Relaxed structures from a DFT study of C on As's site at the As core of the 30° Shockley partial in GaAs (F-43m)

They can include metastable forms and reference structures, such as a clean host or a free molecule. Learned potentials proposed many of the starting structures, and made any amorphous part.

The defect in the dipole's cell (As287CGa288, charge -1), relaxed in r2SCAN:
576
Lattice="21.4436 -19.6645 0.9696 20.3312 19.6645 -0.8532 0 0 16.0337" pbc="T T T"
As 12.496 9.405 -0.36
Ga 28.735 10.253 -0.286
As 17.172 6.091 -0.183
As 24.151 6.124 -0.152
Ga 19.492 6.917 -0.151
Ga 26.458 6.945 -0.205
As 19.48 9.378 -0.163
As 26.436 9.4 -0.209
Ga 14.83 10.212 -0.233
Ga 21.797 10.198 -0.157
As 14.857 12.675 -0.205
As 21.905 2.849 -0.071
Ga 17.206 3.622 -0.116
Ga 24.211 3.669 -0.097
As 21.805 12.655 -0.122
Ga 17.188 13.487 -0.132
Ga 24.117 13.475 -0.15
As 24.146 15.931 -0.076
Ga 22.006 0.396 0.046
As 17.255 15.944 -0.046
Ga 19.587 16.778 -0.019
Ga 14.819 0.264 0.066
Ga 26.857 -2.861 0.237
C 12.945 -0.45 0.156
Ga 12.986 -2.494 0.262
As 29.296 -6.942 0.403
As 31.643 -3.586 0.396
Ga 10.761 -6.229 0.469
Ga 31.624 -6.069 0.496
As 10.846 -3.812 0.474
As 8.419 -6.973 0.596
Ga 6.114 -2.902 0.719
Ga 34 -2.806 0.861
As 6.18 -0.429 0.854
Ga 3.936 0.438 0.966
As 41.229 -0.422 1.099
Ga 38.939 0.414 1.16
As 4.234 2.882 1.203
As 34.162 -0.363 1.279
Ga 6.6 3.678 1.262
As 6.646 6.137 1.37
Ga 34.488 3.753 1.505
As 34.525 6.196 1.535
Ga 8.997 6.912 1.556
Ga 11.331 10.249 1.618
As 11.453 2.723 1.654
As 32.188 2.997 1.675
As 13.687 6.122 1.721
Ga 29.906 7.004 1.671
As 29.893 9.445 1.693
As 9.651 -0.62 1.763
Ga 11.958 0.252 1.779
Ga 13.73 3.663 1.78
Ga 27.674 3.68 1.849
As 27.62 6.137 1.79
Ga 16.012 6.934 1.803
As 16 9.394 1.784
As 22.96 9.385 1.842
Ga 18.323 10.208 1.837
Ga 25.27 10.202 1.803
As 25.268 12.653 1.834
As 18.414 2.846 1.908
As 25.377 2.854 1.91
Ga 20.726 3.661 1.918
As 20.671 6.115 1.861
Ga 22.984 6.931 1.852
As 18.341 12.666 1.874
Ga 20.661 13.485 1.893
As 23.207 -0.422 2.047
As 30.039 -0.408 1.954
Ga 18.501 0.396 2.043
Ga 25.509 0.4 2.009
As 20.715 15.943 1.977
Ga 23.033 16.773 1.957
As 16.192 -0.419 2.059
As 18.732 -16.785 2.208
Ga 21.046 -15.957 2.176
As 21.035 -3.685 2.189
As 14.071 -3.625 2.234
Ga 16.379 -2.856 2.224
Ga 23.347 -2.873 2.192
As 21.108 -13.502 2.251
Ga 16.496 -12.658 2.312
Ga 23.43 -12.686 2.262
As 16.498 -10.207 2.333
As 23.451 -10.229 2.29
Ga 18.809 -9.398 2.29
Ga 25.777 -9.418 2.334
As 25.767 -6.96 2.308
As 18.784 -6.948 2.272
Ga 14.136 -6.087 2.323
Ga 21.096 -6.137 2.258
As 28.051 -3.682 2.285
Ga 30.371 -2.822 2.321
Ga 28.094 -6.14 2.379
Ga 9.573 -3.002 2.389
Ga 32.167 0.656 2.376
As 30.455 -10.271 2.486
Ga 11.875 -9.42 2.464
As 11.861 -6.977 2.493
As 32.794 -6.937 2.537
Ga 7.24 -6.193 2.612
As 7.265 -3.753 2.669
Ga 7.546 0.406 2.739
Ga 35.136 -6.151 2.757
As 35.192 -3.692 2.844
Ga 37.548 -2.888 2.937
As 2.847 -0.426 2.971
Ga 0.561 0.42 3.034
As 37.791 -0.433 3.147
Ga 35.508 0.37 3.244
As 7.812 2.82 3.258
As 35.616 2.86 3.46
Ga 10.205 3.526 3.583
As 10.179 6.03 3.584
Ga 33.377 7 3.559
Ga 31.08 3.851 3.689
As 31.048 6.267 3.678
Ga 12.495 6.92 3.698
As 12.495 9.398 3.65
Ga 28.736 10.23 3.718
As 14.92 2.84 3.837
As 28.838 2.862 3.841
As 17.186 6.119 3.826
Ga 26.46 6.948 3.799
As 19.489 9.39 3.844
As 26.431 9.399 3.797
Ga 14.827 10.214 3.776
As 14.847 12.68 3.806
As 21.906 2.849 3.931
Ga 17.237 3.662 3.894
Ga 24.209 3.666 3.908
As 24.154 6.121 3.853
Ga 19.506 6.933 3.858
Ga 21.806 10.208 3.85
As 21.819 12.666 3.884
Ga 17.18 13.487 3.881
Ga 24.134 13.487 3.856
As 24.189 15.946 3.929
As 19.727 -0.418 4.043
Ga 22.028 0.397 4.033
Ga 28.907 0.38 3.979
As 17.236 15.944 3.974
Ga 19.566 16.775 3.994
As 12.73 -0.438 4.11
As 26.622 -0.425 4.056
Ga 15.05 0.386 4.076
As 22.191 -16.782 4.173
Ga 17.579 -15.958 4.23
Ga 24.523 -15.956 4.183
As 17.567 -3.688 4.213
As 24.527 -3.694 4.22
Ga 19.865 -2.867 4.182
As 17.638 -13.498 4.298
As 24.589 -13.5 4.27
Ga 19.95 -12.68 4.264
Ga 26.925 -12.692 4.332
As 19.964 -10.224 4.291
Ga 15.34 -9.382 4.341
Ga 22.281 -9.411 4.291
As 22.263 -6.957 4.271
As 15.31 -6.929 4.317
Ga 17.622 -6.134 4.277
Ga 24.584 -6.148 4.296
Ga 12.961 -2.869 4.281
Ga 26.845 -2.87 4.254
As 13.047 -10.229 4.434
As 26.954 -10.229 4.353
As 29.3 -6.94 4.411
As 31.659 -3.584 4.401
Ga 29.291 -9.417 4.461
Ga 10.674 -6.123 4.487
Ga 31.63 -6.069 4.502
As 10.649 -3.65 4.493
As 8.388 -6.988 4.603
Ga 6.181 -2.901 4.718
As 6.435 -0.438 4.809
Ga 34.04 -2.844 4.855
Ga 4.107 0.412 4.934
Ga 32.252 0.651 4.861
As 41.159 -0.423 5.126
Ga 38.87 0.419 5.202
As 4.26 2.87 5.202
As 34.378 -0.429 5.275
Ga 6.612 3.668 5.259
As 6.655 6.13 5.366
Ga 34.509 3.758 5.484
As 34.532 6.2 5.543
Ga 9.003 6.902 5.55
As 32.226 2.978 5.638
Ga 11.331 10.249 5.626
As 11.395 2.773 5.716
As 13.679 6.106 5.735
Ga 29.899 7.007 5.709
As 29.888 9.444 5.714
Ga 13.732 3.639 5.811
Ga 27.664 3.682 5.828
As 27.613 6.138 5.798
Ga 16.008 6.931 5.814
As 15.998 9.391 5.791
Ga 18.324 10.205 5.845
Ga 25.268 10.196 5.813
As 25.259 12.646 5.849
As 30.237 -0.351 5.949
As 18.432 2.853 5.915
As 25.368 2.852 5.918
Ga 20.74 3.666 5.927
As 20.678 6.12 5.869
Ga 22.989 6.931 5.858
As 22.959 9.385 5.85
As 18.344 12.663 5.879
Ga 20.664 13.486 5.896
Ga 23.039 16.78 5.95
Ga 18.582 0.402 6.04
Ga 25.467 0.398 6.043
As 20.721 15.943 5.974
As 16.295 -0.423 6.061
As 23.175 -0.425 6.068
As 18.718 -16.781 6.222
Ga 21.037 -15.954 6.187
As 21.032 -3.686 6.202
Ga 16.408 -2.873 6.21
Ga 23.343 -2.875 6.203
Ga 11.645 0.367 6.225
As 21.103 -13.498 6.262
Ga 16.5 -12.653 6.315
Ga 23.425 -12.679 6.272
As 16.496 -10.202 6.34
As 23.451 -10.222 6.299
Ga 18.808 -9.4 6.301
Ga 25.779 -9.411 6.345
As 25.775 -6.951 6.317
As 18.782 -6.95 6.285
Ga 14.16 -6.152 6.342
Ga 21.093 -6.138 6.268
As 14.117 -3.705 6.278
As 28.073 -3.664 6.29
Ga 30.398 -2.785 6.32
Ga 11.875 -9.437 6.44
As 11.864 -6.998 6.434
Ga 28.105 -6.128 6.387
As 30.458 -10.278 6.488
As 32.79 -6.937 6.548
Ga 7.23 -6.212 6.632
Ga 9.533 -3.009 6.617
As 7.232 -3.774 6.714
Ga 35.131 -6.149 6.777
As 35.176 -3.689 6.879
As 2.88 -0.417 6.911
Ga 7.363 0.424 6.946
Ga 37.528 -2.877 6.958
Ga 0.59 0.42 6.99
As 37.709 -0.416 7.202
As 9.531 -0.617 7.251
Ga 35.412 0.447 7.334
As 7.767 2.845 7.291
As 35.599 2.907 7.481
Ga 10.161 3.585 7.64
As 10.162 6.067 7.609
Ga 33.368 7 7.567
Ga 31.081 3.73 7.675
As 31.067 6.182 7.677
Ga 12.494 6.923 7.712
As 12.496 9.4 7.658
Ga 28.722 10.226 7.73
As 28.808 2.884 7.84
As 17.193 6.128 7.835
Ga 26.454 6.935 7.812
As 26.425 9.387 7.808
Ga 14.83 10.212 7.785
As 14.856 12.674 7.812
Ga 28.988 0.439 7.913
As 14.947 2.847 7.856
As 21.907 2.848 7.946
Ga 17.258 3.675 7.901
Ga 24.211 3.667 7.919
As 24.148 6.119 7.865
Ga 19.512 6.938 7.866
As 19.488 9.392 7.854
Ga 21.804 10.205 7.859
As 21.806 12.66 7.895
Ga 17.188 13.487 7.885
Ga 24.117 13.476 7.867
As 24.142 15.931 7.941
As 26.686 -0.412 8.034
As 17.254 15.944 7.971
Ga 19.586 16.778 7.997
As 19.718 -0.417 8.083
Ga 15.211 0.406 8.072
Ga 22.017 0.395 8.062
As 22.199 -16.783 8.172
Ga 24.532 -15.959 8.183
Ga 17.578 -15.949 8.247
As 17.559 -3.686 8.228
As 24.535 -3.685 8.227
Ga 19.862 -2.868 8.195
As 12.963 -0.456 8.16
As 17.634 -13.488 8.31
As 24.593 -13.503 8.269
Ga 19.949 -12.678 8.276
Ga 26.931 -12.703 8.336
As 19.965 -10.223 8.302
Ga 22.283 -9.408 8.301
As 22.267 -6.953 8.28
Ga 17.616 -6.137 8.29
Ga 24.588 -6.141 8.303
Ga 12.991 -2.915 8.3
Ga 26.855 -2.861 8.254
As 13.026 -10.216 8.446
As 26.955 -10.237 8.359
Ga 15.335 -9.403 8.36
As 15.309 -6.955 8.351
As 29.298 -6.949 8.419
As 31.642 -3.587 8.413
Ga 29.292 -9.428 8.469
Ga 10.733 -6.302 8.486
Ga 31.624 -6.071 8.513
As 10.76 -3.895 8.492
As 8.393 -7.006 8.612
Ga 6.108 -2.903 8.736
Ga 34 -2.807 8.878
As 6.149 -0.43 8.877
Ga 3.911 0.439 8.984
As 41.229 -0.422 9.116
Ga 38.939 0.415 9.177
As 4.23 2.882 9.223
As 34.163 -0.363 9.296
Ga 6.598 3.677 9.291
As 6.644 6.135 9.39
Ga 34.487 3.753 9.523
As 34.524 6.196 9.554
Ga 8.996 6.904 9.587
Ga 11.331 10.247 9.637
As 11.437 2.794 9.717
As 32.188 2.998 9.692
As 13.69 6.121 9.743
Ga 29.905 6.998 9.689
As 29.89 9.437 9.711
As 9.593 -0.626 9.783
Ga 13.751 3.661 9.828
As 27.618 6.133 9.808
Ga 16.015 6.94 9.825
As 16.001 9.398 9.803
Ga 25.27 10.201 9.821
As 18.427 2.853 9.931
As 25.375 2.852 9.929
Ga 20.737 3.666 9.939
Ga 27.673 3.677 9.868
As 20.676 6.12 9.88
Ga 22.988 6.933 9.87
As 22.96 9.387 9.86
Ga 18.325 10.21 9.856
As 18.341 12.668 9.892
As 25.264 12.652 9.852
Ga 20.661 13.486 9.911
As 30.038 -0.408 9.971
Ga 25.504 0.399 10.03
As 20.714 15.943 9.994
Ga 23.032 16.774 9.976
As 16.274 -0.417 10.133
As 23.201 -0.421 10.074
Ga 11.777 0.383 10.135
Ga 18.567 0.403 10.09
As 18.731 -16.784 10.224
Ga 21.046 -15.957 10.192
As 21.037 -3.684 10.211
Ga 16.408 -2.868 10.233
Ga 23.348 -2.872 10.211
As 21.108 -13.501 10.268
Ga 16.494 -12.655 10.333
Ga 23.43 -12.686 10.279
As 23.45 -10.229 10.307
Ga 18.807 -9.4 10.31
As 25.767 -6.96 10.324
As 18.783 -6.949 10.295
Ga 21.095 -6.136 10.277
As 14.116 -3.701 10.32
As 28.05 -3.683 10.301
Ga 30.37 -2.822 10.338
As 16.494 -10.203 10.36
Ga 25.777 -9.418 10.351
Ga 14.155 -6.149 10.37
Ga 28.094 -6.141 10.394
Ga 9.566 -3.013 10.43
Ga 32.167 0.656 10.392
As 30.456 -10.276 10.507
Ga 11.874 -9.433 10.484
As 11.861 -6.993 10.514
As 32.794 -6.939 10.554
Ga 7.236 -6.2 10.632
As 7.257 -3.757 10.686
Ga 35.136 -6.152 10.775
Ga 7.505 0.407 10.766
As 35.192 -3.692 10.861
Ga 37.549 -2.889 10.955
As 2.843 -0.426 10.995
Ga 0.558 0.42 11.054
As 37.793 -0.434 11.164
Ga 35.508 0.37 11.261
As 7.816 2.818 11.284
As 35.617 2.86 11.477
As 10.175 6.034 11.628
Ga 33.377 7 11.58
Ga 10.211 3.528 11.682
Ga 31.081 3.851 11.707
As 31.049 6.267 11.698
Ga 12.494 6.918 11.724
As 12.495 9.397 11.668
Ga 28.736 10.229 11.736
As 17.186 6.119 11.845
Ga 26.46 6.947 11.818
As 26.431 9.399 11.815
Ga 14.826 10.214 11.796
As 14.847 12.679 11.824
As 14.921 2.84 11.878
As 28.838 2.862 11.859
Ga 17.238 3.661 11.915
Ga 24.209 3.666 11.927
As 24.154 6.121 11.873
Ga 19.506 6.933 11.877
As 19.489 9.39 11.862
Ga 21.806 10.208 11.869
As 21.819 12.665 11.902
Ga 17.18 13.487 11.9
Ga 24.134 13.487 11.875
As 24.189 15.946 11.947
Ga 28.907 0.38 11.996
As 21.906 2.849 11.954
As 17.236 15.944 11.992
Ga 19.566 16.775 12.013
As 19.726 -0.416 12.107
As 26.622 -0.425 12.075
Ga 15.059 0.385 12.119
Ga 22.028 0.397 12.071
As 22.189 -16.783 12.19
Ga 17.579 -15.958 12.248
Ga 24.521 -15.956 12.203
As 17.57 -3.684 12.239
As 24.527 -3.694 12.239
Ga 19.868 -2.866 12.206
As 17.638 -13.498 12.316
As 24.588 -13.5 12.287
Ga 19.95 -12.68 12.282
As 19.964 -10.224 12.31
Ga 22.281 -9.411 12.308
As 22.264 -6.957 12.289
Ga 17.622 -6.132 12.301
Ga 24.584 -6.147 12.313
Ga 12.961 -2.871 12.322
Ga 26.845 -2.87 12.27
As 12.742 -0.434 12.29
Ga 26.923 -12.691 12.353
As 26.953 -10.228 12.369
Ga 15.34 -9.38 12.379
As 15.31 -6.926 12.381
As 29.3 -6.939 12.426
As 31.659 -3.584 12.417
As 13.047 -10.229 12.458
Ga 29.29 -9.415 12.479
Ga 10.673 -6.123 12.504
Ga 31.63 -6.068 12.518
As 10.648 -3.65 12.523
As 8.387 -6.989 12.621
Ga 6.181 -2.902 12.741
As 6.435 -0.44 12.842
Ga 34.04 -2.844 12.871
Ga 32.253 0.651 12.877
Ga 4.109 0.413 12.958
As 41.159 -0.424 13.148
Ga 38.871 0.417 13.22
As 4.259 2.871 13.22
As 34.379 -0.429 13.291
Ga 6.613 3.667 13.282
As 6.654 6.132 13.384
Ga 34.509 3.758 13.502
As 34.533 6.199 13.562
Ga 8.999 6.918 13.579
Ga 11.331 10.253 13.643
As 32.227 2.977 13.655
Ga 29.901 7.014 13.728
As 29.891 9.452 13.732
As 11.426 2.656 13.782
Ga 27.665 3.685 13.846
As 13.675 6.098 13.753
As 27.615 6.141 13.816
Ga 16.001 6.922 13.834
As 15.996 9.386 13.809
Ga 25.268 10.197 13.832
As 18.42 2.848 13.937
As 25.37 2.854 13.937
Ga 13.703 3.629 13.854
Ga 20.731 3.661 13.948
As 20.673 6.115 13.887
Ga 22.985 6.93 13.877
As 22.958 9.383 13.868
Ga 18.322 10.202 13.863
As 25.261 12.646 13.867
As 18.343 12.661 13.896
Ga 20.664 13.484 13.914
As 30.239 -0.351 13.965
As 20.723 15.942 13.992
Ga 23.041 16.779 13.969
As 16.214 -0.412 14.148
As 23.181 -0.425 14.095
Ga 18.52 0.399 14.091
Ga 25.472 0.399 14.065
As 18.718 -16.783 14.238
Ga 21.036 -15.955 14.205
As 21.032 -3.686 14.225
Ga 16.387 -2.854 14.219
Ga 23.343 -2.875 14.223
As 21.103 -13.499 14.279
Ga 16.501 -12.655 14.336
Ga 23.425 -12.679 14.29
As 23.452 -10.222 14.316
Ga 18.81 -9.397 14.321
As 25.776 -6.951 14.333
As 18.782 -6.947 14.307
Ga 21.094 -6.138 14.287
As 28.074 -3.663 14.307
Ga 30.399 -2.785 14.336
As 16.499 -10.205 14.366
Ga 25.78 -9.41 14.362
Ga 14.14 -6.088 14.391
Ga 28.105 -6.126 14.403
As 14.084 -3.627 14.356
As 30.455 -10.267 14.508
Ga 11.876 -9.423 14.461
As 11.864 -6.982 14.456
As 32.791 -6.934 14.564
Ga 11.863 0.228 14.591
Ga 7.233 -6.209 14.652
As 7.236 -3.773 14.732
Ga 9.535 -3.002 14.661
Ga 35.131 -6.148 14.794
As 35.176 -3.688 14.896
As 2.886 -0.418 14.935
Ga 37.528 -2.877 14.975
Ga 0.594 0.42 15.011
Ga 7.407 0.436 14.962
As 37.708 -0.416 15.219
As 9.57 -0.616 15.296
As 7.788 2.857 15.304
Ga 35.412 0.447 15.351
As 35.6 2.906 15.497
Ga 10.2 3.582 15.647
As 10.166 6.067 15.62
Ga 33.37 7.005 15.584
Ga 31.083 3.732 15.692
As 31.068 6.186 15.694
Ga 12.492 6.929 15.724
Ga 28.994 0.44 15.93
As 14.896 2.766 15.87
As 28.811 2.886 15.857
As 19.704 -0.419 16.101
As 26.693 -0.412 16.05
As 22.199 -16.784 16.189
Ga 24.531 -15.959 16.2
As 17.542 -3.673 16.246
As 24.537 -3.687 16.244
Ga 19.846 -2.869 16.213
Ga 17.58 -15.953 16.264
As 17.637 -13.494 16.327
As 24.593 -13.503 16.286
Ga 19.95 -12.679 16.293
As 19.968 -10.223 16.319
Ga 22.285 -9.408 16.318
As 22.269 -6.954 16.297
Ga 17.613 -6.121 16.307
Ga 24.59 -6.142 16.32
Ga 26.93 -12.701 16.353
As 26.955 -10.236 16.376
Ga 15.332 -9.39 16.377
As 15.305 -6.938 16.368
As 13.026 -10.21 16.464
Ga 29.289 -9.419 16.486
